Relaxed crystal structures

MgB2C4 (Cmcm), relaxed in r2SCAN:
{"group": "Cmcm", "cell": {"a": 2.723, "b": 7.461, "c": 9.402}, "sites": [["Mg", "4c", 0, 0.2835, 0.25], ["B", "8f", 0, 0.5617, 0.3533], ["C", "8f", 0, 0.238, 0.547], ["C", "8f", 0, 0.0322, 0.5803]]}

V2NiB6 (P6/mmm), relaxed in r2SCAN:
{"group": "P6/mmm", "cell": {"a": 5.163, "c": 3.039}, "sites": [["Ni", "1a", 0, 0, 0], ["V", "2c", "1/3", "2/3", 0], ["B", "6k", 0.3332, 0, 0.5]]}
